Relaxed crystal structures

Li2CdSiSe4 (Pmn21), relaxed in HSE06+D3:
{"group": "Pmn2_1", "cell": {"a": 7.924, "b": 6.956, "c": 6.567}, "sites": [["Li", "4b", 0.2548, 0.3261, 0.995], ["Cd", "2a", 0, 0.8534, 0.9912], ["Si", "2a", 0, 0.1767, 0.4923], ["Se", "4b", 0.2273, 0.3365, 0.3704], ["Se", "2a", 0, 0.1992, 0.8358], ["Se", "2a", 0, 0.8668, 0.3925]]}

CdSiN2 (Pna21), relaxed in HSE06+D3:
{"group": "Pna2_1", "cell": {"a": 5.333, "b": 6.643, "c": 5.202}, "sites": [["Cd", "4a", 0.076, 0.6238, 0.995], ["Si", "4a", 0.0635, 0.1249, -0.0018], ["N", "4a", 0.0383, 0.0815, 0.3262], ["N", "4a", 0.1232, 0.6685, 0.4207]]}

Mg3CdSe4 (Pmn21), relaxed in HSE06+D3:
{"group": "Pmn2_1", "cell": {"a": 8.376, "b": 7.252, "c": 6.799}, "sites": [["Mg", "4b", 0.2501, 0.3339, 0], ["Cd", "2a", 0, 0.8335, 0.002], ["Mg", "2a", 0, 0.1683, 0.5005], ["Se", "4b", 0.2442, 0.337, 0.3738], ["Se", "2a", 0, 0.1754, 0.8744], ["Se", "2a", 0, 0.8348, 0.3887]]}

NaLiCdSiSe4 (Pc), relaxed in HSE06+D3:
{"group": "Pn", "cell": {"a": 7.936, "b": 7.401, "c": 6.724, "beta": 90.77}, "sites": [["Na", "2a", 0.255, 0.3415, 0.995], ["Li", "2a", 0.7363, 0.3222, 0.9905], ["Cd", "2a", -0.0134, 0.8634, 0.9888], ["Si", "2a", -0.0091, 0.1722, 0.491], ["Se", "2a", 0.2177, 0.3417, 0.4043], ["Se", "2a", 0.7595, 0.3078, 0.3596], ["Se", "2a", 0.9774, 0.1825, 0.8258], ["Se", "2a", 0.0084, 0.8864, 0.3804]]}

NaLiCdGeS4 (Pc), relaxed in HSE06+D3:
{"group": "Pn", "cell": {"a": 7.71, "b": 7.114, "c": 6.454, "beta": 90.4}, "sites": [["Na", "2a", 0.255, 0.3448, 0.995], ["Li", "2a", 0.7408, 0.3244, 0.9933], ["Cd", "2a", 0.9926, 0.8597, 0.9931], ["Ge", "2a", 0.9961, 0.1694, 0.4958], ["S", "2a", 0.2253, 0.3403, 0.4083], ["S", "2a", 0.7638, 0.3045, 0.3609], ["S", "2a", 0.9794, 0.1803, 0.8358], ["S", "2a", 0.0128, 0.8783, 0.3842]]}

Li2CdGeS4 (Pmn21), relaxed in HSE06+D3:
{"group": "Pmn2_1", "cell": {"a": 7.675, "b": 6.687, "c": 6.296}, "sites": [["Li", "4b", 0.2463, 0.1706, 0], ["Cd", "2a", 0, 0.3485, 0.4994], ["Ge", "2a", 0, 0.6755, 0.0009], ["S", "2a", 0, 0.36, 0.9005], ["S", "2a", 0, 0.6969, 0.3504], ["S", "4b", 0.2295, 0.8354, 0.8758]]}

NaLiCdSnS4 (Pc), relaxed in HSE06+D3:
{"group": "Pn", "cell": {"a": 7.962, "b": 7.209, "c": 6.575, "beta": 90.16}, "sites": [["Na", "2a", 0.255, 0.3467, 0.995], ["Li", "2a", 0.7476, 0.3266, 0.9949], ["Cd", "2a", 0.9973, 0.8498, 0.9952], ["Sn", "2a", 1.0014, 0.164, 0.4982], ["S", "2a", 0.2411, 0.345, 0.4039], ["S", "2a", 0.7581, 0.3076, 0.3569], ["S", "2a", 0.9839, 0.174, 0.8592], ["S", "2a", 0.0172, 0.8539, 0.379]]}

Li2CdSiSe4 (I-42m), relaxed in HSE06+D3:
{"group": "I-42m", "cell": {"a": 5.663, "c": 11.209}, "sites": [["Li", "4d", 0, 0.5, 0.25], ["Cd", "2a", 0, 0, 0], ["Si", "2b", 0, 0, 0.5], ["Se", "8i", 0.2787, 0.2787, 0.1256]]}

NaLiCdSnS4 (P2/m), relaxed in HSE06+D3:
{"group": "P2/m", "cell": {"a": 6.503, "b": 3.719, "c": 13.112, "beta": 108.96}, "sites": [["Na", "1b", 0, 0.5, 0], ["Na", "1d", 0.5, 0, 0], ["Li", "1f", 0, 0.5, 0.5], ["Li", "1g", 0.5, 0, 0.5], ["Sn", "2m", 0.0082, 0, 0.2614], ["Cd", "2n", 0.509, 0.5, 0.2629], ["S", "2m", 0.7747, 0, 0.3783], ["S", "2n", 0.2437, 0.5, 0.3832], ["S", "2m", 0.2464, 0, 0.1467], ["S", "2n", 0.7718, 0.5, 0.1426]]}

NaLiCdSnS4 (P2/c), relaxed in HSE06+D3:
{"group": "P2/c", "cell": {"a": 13.171, "b": 7.508, "c": 6.431, "beta": 109.28}, "sites": [["Na", "2e", 0, 0.3819, 0.25], ["Na", "2e", 0, 0.8708, 0.25], ["Li", "2f", 0.5, 0.3844, 0.25], ["Li", "2f", 0.5, 0.8661, 0.25], ["Sn", "4g", 0.2612, 0.1285, 0.2568], ["Cd", "4g", 0.2636, 0.6203, 0.2582], ["S", "4g", 0.3774, 0.1097, 0.0105], ["S", "4g", 0.385, 0.64, -0.0099], ["S", "4g", 0.1463, 0.1161, 0.5064], ["S", "4g", 0.1428, 0.637, 0.5215]]}

Li4Cd2Si2TeSe7 (Pm), relaxed in HSE06+D3:
{"group": "Pm", "cell": {"a": 6.65, "b": 7.952, "c": 7.05, "beta": 89.13}, "sites": [["Li", "2c", 0.995, 0.2569, 0.3261], ["Li", "2c", 0.5038, 0.2664, 0.6601], ["Cd", "1a", 0.9741, 0, 0.8567], ["Cd", "1b", 0.4894, 0.5, 0.1469], ["Si", "1a", 0.4949, 0, 0.188], ["Si", "1b", 0.9904, 0.5, 0.8246], ["Se", "2c", 0.3681, 0.2295, 0.3396], ["Se", "2c", 0.873, 0.2749, 0.6644], ["Se", "1a", 0.8346, 0, 0.2066], ["Se", "1b", 0.3302, 0.5, 0.8108], ["Te", "1a", 0.3922, 0, 0.8543], ["Se", "1b", 0.8868, 0.5, 0.1312]]}

Li2CdGeSeS3 (Pmn21), relaxed in HSE06+D3:
{"group": "Pmn2_1", "cell": {"a": 7.717, "b": 6.795, "c": 6.383}, "sites": [["Li", "4b", 0.2575, 0.1625, 0], ["Cd", "2a", 0, 0.3513, 0.4803], ["Ge", "2a", 0, 0.6812, -0.0044], ["Se", "2a", 0, 0.3529, 0.892], ["S", "2a", 0, 0.6969, 0.3411], ["S", "4b", 0.2292, 0.837, 0.8707]]}

Li2CdGeSe2S2 (Pmn21), relaxed in HSE06+D3:
{"group": "Pmn2_1", "cell": {"a": 7.937, "b": 6.848, "c": 6.404}, "sites": [["Li", "4b", 0.246, 0.1876, 0], ["Cd", "2a", 0, 0.3553, 0.5192], ["Ge", "2a", 0, 0.6706, 0.0189], ["S", "2a", 0, 0.3633, 0.9148], ["S", "2a", 0, 0.6931, 0.3637], ["Se", "4b", 0.2336, 0.8373, 0.8871]]}
